Relaxed structures: Pnma SrHfO3(010) on Pm-3m BaSnO3(100)

1 cell of SrHfO3(010) on 2 of BaSnO3(100), with [100] along [011]; the film is strained by +1.2% and +0.9% in the plane and −0.5% along its normal. The learned potential PET-MAD placed the film on the substrate, for up to three pairs of terminations. DFT then relaxed up to 6 Å on each side of the interface, with the rest of the substrate held and the rest of the film rigid, and the same atoms of each slab alone.

The interface (10 Ba, 10 Hf, 60 O, 10 Sn and 10 Sr atoms), relaxed in r2SCAN+rVV10:
100
Lattice="4.1233 4.1233 0 -4.1233 4.1233 0 0 0 53.76" pbc="T T F"
O 2.059 2.06 7.43
O 2.059 6.183 7.43
Ba -4.122 4.122 7.554
Ba 0.001 4.122 7.554
O 0 2.06 9.49
O -2.061 4.122 9.49
O 2.062 4.122 9.49
Sn -2.063 6.183 9.469
O 0 6.183 9.49
Sn 2.061 6.183 9.469
O -2.063 2.062 11.539
O 2.061 2.062 11.539
Ba -0.003 4.12 11.568
Ba 4.121 4.12 11.568
Sn -2.062 2.062 13.603
O 0 2.062 13.603
Sn 2.062 2.062 13.603
O -2.062 4.123 13.603
O 2.062 4.123 13.603
O 0 6.185 13.603
Ba 0 0 15.664
O -2.062 2.062 15.664
O 2.062 2.062 15.664
Ba 0 4.123 15.664
Sn -2.062 2.062 17.726
O 0 2.062 17.726
Sn 2.062 2.062 17.726
O -2.062 4.123 17.726
O 2.062 4.123 17.726
O 0 6.185 17.726
Ba 0 0 19.788
O -2.062 2.062 19.788
O 2.062 2.062 19.788
Ba 0 4.123 19.788
Sn -2.068 2.071 21.848
O -2.061 4.124 21.799
Sn -2.053 6.178 21.848
O 0.001 6.186 21.801
O 0.001 2.063 21.889
O 2.063 4.125 21.89
Ba -0.002 0.006 23.901
O -2.153 2.158 23.905
Ba 0.005 4.121 23.902
O -1.967 6.091 23.905
O 0.002 2.062 25.822
O 2.062 4.126 25.818
Sn -2.047 2.057 25.962
Sn 2.057 2.077 25.962
O -2.05 4.126 26.162
O 0.003 6.196 26.16
Sr 0.033 0.048 27.923
Sr 0.046 4.156 27.922
O 1.81 2.264 27.962
O 2.26 5.93 27.962
O -1.769 4.126 29.728
O 0.002 6.479 29.735
Hf -2.058 6.165 29.99
Hf 2.041 6.189 29.991
O 0.002 1.802 30.243
O 1.802 4.126 30.247
O -2.28 2.417 32.01
Sr -0.087 4 32.001
Sr 3.999 4.037 32.003
O -1.715 5.959 32.011
O 1.828 4.124 33.738
O -0.002 1.822 33.751
Hf -2.063 2.062 34.035
Hf 2.061 2.062 34.035
O -1.827 4.124 34.33
O 0 6.426 34.317
O 1.721 2.302 36.062
Sr -4.012 4.205 36.062
Sr 0.079 4.238 36.061
O 2.276 5.833 36.061
O -1.823 4.123 37.793
O 0.001 6.426 37.805
Hf -2.062 2.062 38.089
Hf 2.061 2.062 38.089
O -0.001 1.821 38.371
O 1.827 4.123 38.386
O -2.278 2.414 40.115
Sr -0.083 4.006 40.116
Sr 4.009 4.041 40.116
O -1.723 5.943 40.115
O 1.828 4.124 41.846
O -0.002 1.822 41.859
Hf -2.07 6.161 42.124
Hf 2.037 6.179 42.125
O -1.803 4.123 42.432
O -0.002 6.448 42.416
O 1.787 2.3 44.164
O 2.284 5.892 44.165
Sr -4.081 4.123 44.304
Sr -0.003 4.166 44.309
O -2.05 4.118 45.921
O -0.003 6.194 45.923
Hf -2.025 2.024 46.091
Hf 2.026 2.102 46.091
O -0.003 2.042 46.302
O 2.043 4.119 46.324

The strained slab of Pnma SrHfO3(010) alone (10 Hf, 30 O and 10 Sr atoms), relaxed in r2SCAN+rVV10:
50
Lattice="4.1233 4.1233 0 -4.1233 4.1233 0 0 0 32" pbc="T T F"
O 1.678 2.225 6.822
O 2.222 5.802 6.823
Sr 0.08 0.263 6.992
Sr 0.262 4.202 6.991
O -1.706 4.136 8.561
O 0.011 6.543 8.567
Hf -2.046 2.101 8.803
Hf -2.024 6.202 8.803
O 0.005 1.743 9.096
O 1.742 4.13 9.097
O -2.276 2.418 10.865
Sr -0.086 4.013 10.892
Sr 4.013 4.039 10.895
O -1.715 5.963 10.865
O 0.003 1.827 12.606
O 1.833 4.129 12.593
Hf -2.058 2.067 12.889
Hf 2.066 2.067 12.889
O -1.822 4.129 13.184
O 0.005 6.431 13.171
O 1.726 2.307 14.916
Sr -4.007 4.21 14.916
Sr 0.084 4.243 14.916
O 2.281 5.838 14.916
O -1.818 4.128 16.648
O 0.006 6.431 16.659
Hf -2.057 2.067 16.943
Hf 2.066 2.067 16.943
O 0.003 1.826 17.225
O 1.832 4.128 17.24
O -2.274 2.419 18.97
Sr -0.078 4.011 18.97
Sr 4.014 4.046 18.971
O -1.718 5.948 18.97
O 0.003 1.827 20.713
O 1.833 4.129 20.7
Hf -2.065 6.166 20.978
Hf 2.041 6.184 20.979
O -1.798 4.128 21.286
O 0.003 6.453 21.271
O 1.792 2.305 23.018
O 2.289 5.897 23.019
Sr -4.076 4.128 23.159
Sr 0.002 4.171 23.163
O -2.045 4.123 24.775
O 0.002 6.199 24.778
Hf -2.02 2.029 24.945
Hf 2.031 2.107 24.945
O 0.002 2.046 25.156
O 2.048 4.124 25.178

The interface (10 Ba, 10 Hf, 60 O, 10 Sn and 10 Sr atoms), relaxed in r2SCAN+rVV10:
100
Lattice="4.1233 4.1233 0 -4.1233 4.1233 0 0 0 53.76" pbc="T T F"
O -0.001 2.059 7.453
Sn 2.06 2.06 7.471
O -2.059 4.122 7.453
O 2.064 4.122 7.453
O -0.001 6.182 7.453
Sn 2.06 6.184 7.471
Ba -0.002 4.12 9.444
Ba -0.002 8.243 9.444
O -2.062 6.184 9.498
O 2.062 6.184 9.498
O 0.001 2.061 11.554
O -2.059 4.122 11.554
O 2.064 4.122 11.554
Sn -2.061 6.183 11.559
O 0.001 6.184 11.554
Sn 2.062 6.183 11.559
Ba 0 0 13.614
O -2.062 2.062 13.614
O 2.062 2.062 13.614
Ba 0 4.123 13.614
Sn -2.062 2.062 15.676
O 0 2.062 15.676
Sn 2.062 2.062 15.676
O -2.062 4.123 15.676
O 2.062 4.123 15.676
O 0 6.185 15.676
Ba 0 0 17.737
O -2.062 2.062 17.737
O 2.062 2.062 17.737
Ba 0 4.123 17.737
Sn -2.062 2.062 19.799
O 0 2.062 19.799
Sn 2.062 2.062 19.799
O -2.062 4.123 19.799
O 2.062 4.123 19.799
O 0 6.185 19.799
Ba -0.002 0.002 21.853
O -2.037 2.038 21.857
O 2.038 2.087 21.857
Ba 0.001 4.121 21.853
Sn -2.068 2.07 23.917
O -2.088 4.124 23.862
Sn -2.054 6.178 23.917
O 0.001 6.159 23.863
O 0.001 2.083 23.969
O 2.083 4.124 23.97
Ba 0.003 4.115 25.949
Ba 4.115 4.127 25.949
O -2.138 2.155 25.974
O -1.97 6.107 25.974
O 0.01 1.889 27.921
O 1.889 4.133 27.917
Hf -2.03 2.067 28.071
Hf 2.067 2.094 28.071
O -1.887 4.134 28.273
O 0.01 6.361 28.271
O 1.77 2.278 30.092
Sr -4.025 4.212 30.069
Sr 0.088 4.221 30.066
O 2.271 5.887 30.093
O -1.794 4.133 31.826
O 0.009 6.455 31.838
Hf -2.06 2.075 32.119
Hf -2.05 6.186 32.118
O 0.008 1.819 32.39
O 1.82 4.132 32.399
O -2.271 2.426 34.142
Sr -0.075 4.018 34.142
Sr 4.016 4.053 34.142
O -1.715 5.955 34.141
O 0.005 1.834 35.885
O 1.835 4.136 35.872
Hf -2.055 2.074 36.169
Hf 2.069 2.074 36.168
O -1.819 4.136 36.464
O 0.008 6.438 36.45
O 1.729 2.314 38.195
Sr -4.004 4.217 38.196
Sr 0.087 4.25 38.195
O 2.284 5.845 38.195
O -1.816 4.135 39.927
O 0.009 6.438 39.938
Hf -2.055 2.074 40.222
Hf 2.069 2.074 40.222
O 0.006 1.833 40.504
O 1.835 4.135 40.519
O -2.268 2.432 42.241
Sr -0.086 4.019 42.224
Sr 4.015 4.045 42.222
O -1.705 5.973 42.24
O 0.005 1.747 44.014
O 1.743 4.134 44.012
Hf -2.048 2.106 44.311
Hf -2.024 6.205 44.311
O -1.711 4.139 44.557
O 0.01 6.541 44.551
Sr 0.08 0.268 46.126
Sr 0.264 4.206 46.128
O 1.669 2.226 46.288
O 2.22 5.8 46.289

The strained slab of Pnma SrHfO3(010) alone (10 Hf, 30 O and 10 Sr atoms), relaxed in r2SCAN+rVV10:
50
Lattice="4.1233 4.1233 0 -4.1233 4.1233 0 0 0 32" pbc="T T F"
O 0.014 2.07 6.837
O 2.067 4.139 6.805
Hf -2.008 2.039 7.064
Hf 2.041 2.121 7.063
O -2.038 4.139 7.241
O 0.014 6.213 7.237
Sr 0.009 4.188 8.85
Sr -4.059 4.133 8.854
O 1.801 2.338 8.985
O 2.31 5.901 8.985
O -1.82 4.138 10.709
O 0.012 6.432 10.729
Hf -2.069 2.07 11.029
Hf -2.055 6.18 11.028
O 0.012 1.862 11.304
O 1.861 4.137 11.321
O -2.267 2.431 13.034
Sr -0.071 4.023 13.034
Sr 4.021 4.059 13.035
O -1.711 5.96 13.034
O 0.01 1.84 14.777
O 1.84 4.141 14.764
Hf -2.051 2.079 15.061
Hf 2.073 2.08 15.061
O 0.012 6.444 15.343
O -1.815 4.141 15.356
O 1.733 2.32 17.087
Sr -4 4.223 17.088
Sr 0.091 4.256 17.087
O 2.288 5.85 17.087
O -1.812 4.141 18.82
O 0.013 6.444 18.831
Hf -2.05 2.079 19.114
Hf 2.073 2.079 19.114
O 0.01 1.839 19.397
O 1.839 4.141 19.412
O -2.264 2.437 21.133
Sr -0.081 4.025 21.116
Sr 4.019 4.05 21.114
O -1.701 5.979 21.133
O 0.009 1.752 22.906
O 1.747 4.14 22.904
Hf -2.043 2.111 23.203
Hf -2.02 6.211 23.203
O -1.706 4.145 23.449
O 0.015 6.546 23.444
Sr 0.084 0.274 25.018
Sr 0.268 4.212 25.021
O 1.673 2.232 25.181
O 2.224 5.806 25.181

The interface (10 Ba, 10 Hf, 60 O, 10 Sn and 10 Sr atoms), relaxed in r2SCAN+rVV10:
100
Lattice="4.1233 4.1233 0 -4.1233 4.1233 0 0 0 53.76" pbc="T T F"
O 2.059 2.06 7.29
O 2.059 6.183 7.29
Ba -4.122 4.122 7.414
Ba 0.001 4.122 7.414
Sn -2.063 6.183 9.329
Sn 2.061 6.183 9.329
O 0 2.06 9.351
O -2.061 4.122 9.351
O 2.062 4.122 9.351
O 0 6.183 9.351
O -2.063 2.062 11.4
O 2.061 2.062 11.4
Ba -0.003 4.12 11.429
Ba 4.121 4.12 11.429
Sn -2.062 2.062 13.463
O 0 2.062 13.463
Sn 2.062 2.062 13.463
O -2.062 4.123 13.463
O 2.062 4.123 13.463
O 0 6.185 13.463
Ba 0 0 15.525
O -2.062 2.062 15.525
O 2.062 2.062 15.525
Ba 0 4.123 15.525
Sn -2.062 2.062 17.587
O 0 2.062 17.587
Sn 2.062 2.062 17.587
O -2.062 4.123 17.587
O 2.062 4.123 17.587
O 0 6.185 17.587
Ba 0 0 19.648
O -2.062 2.062 19.648
O 2.062 2.062 19.648
Ba 0 4.123 19.648
Sn -2.062 2.063 21.701
O -0.001 2.065 21.686
Sn 2.061 2.062 21.708
O -2.064 4.123 21.73
O 2.064 4.125 21.73
O 0 6.184 21.686
Ba -0.002 0.002 23.788
O -2.063 2.064 23.764
O 2.061 2.063 23.767
Ba -0.001 4.125 23.785
O 0.004 2.069 25.607
O -0.007 6.183 25.609
Sn -2.063 2.064 25.793
Sn 2.06 2.064 25.817
O -2.075 4.135 26.086
O 2.071 4.116 26.083
O -2.059 2.066 27.869
O 2.056 2.067 28.024
Hf -2.05 4.108 28.263
Hf 2.053 4.146 28.262
O -0.003 4.143 28.507
O -0.001 0.009 28.611
Sr -0.046 2.052 30.23
Sr 0.078 6.212 30.208
O -1.993 3.72 30.265
O 1.969 4.484 30.267
O -1.822 6.179 31.922
O -0.003 0.28 32.111
Hf -2.098 4.109 32.291
Hf 2.064 4.1 32.289
O -0.005 3.881 32.498
O 1.811 6.179 32.602
Sr -0.117 1.971 34.311
O 2.398 3.873 34.31
O -2.28 4.467 34.31
Sr -0.085 6.059 34.31
O 1.826 6.177 36.04
O -0.004 3.875 36.054
Hf -2.064 4.115 36.337
Hf 2.059 4.115 36.337
O -0.002 0.233 36.619
O -1.829 6.177 36.632
Sr 0.11 2.135 38.364
O -1.849 3.763 38.364
O 1.719 4.355 38.364
Sr 0.078 6.291 38.364
O -0.001 0.233 40.107
O -1.825 6.176 40.096
Hf -2.064 4.115 40.391
Hf 2.059 4.115 40.391
O -0.003 3.874 40.673
O 1.825 6.176 40.688
Sr -0.118 1.963 42.391
O 2.409 3.891 42.409
O -2.277 4.473 42.409
Sr -0.095 6.061 42.392
O -0.005 3.788 44.182
O 1.733 6.175 44.18
Hf -2.057 4.147 44.479
Hf 2.09 4.123 44.479
O 0.001 0.335 44.72
O -1.72 6.181 44.725
Sr 0.07 2.309 46.295
Sr 0.255 6.247 46.297
O -1.913 3.718 46.457
O 1.66 4.267 46.457
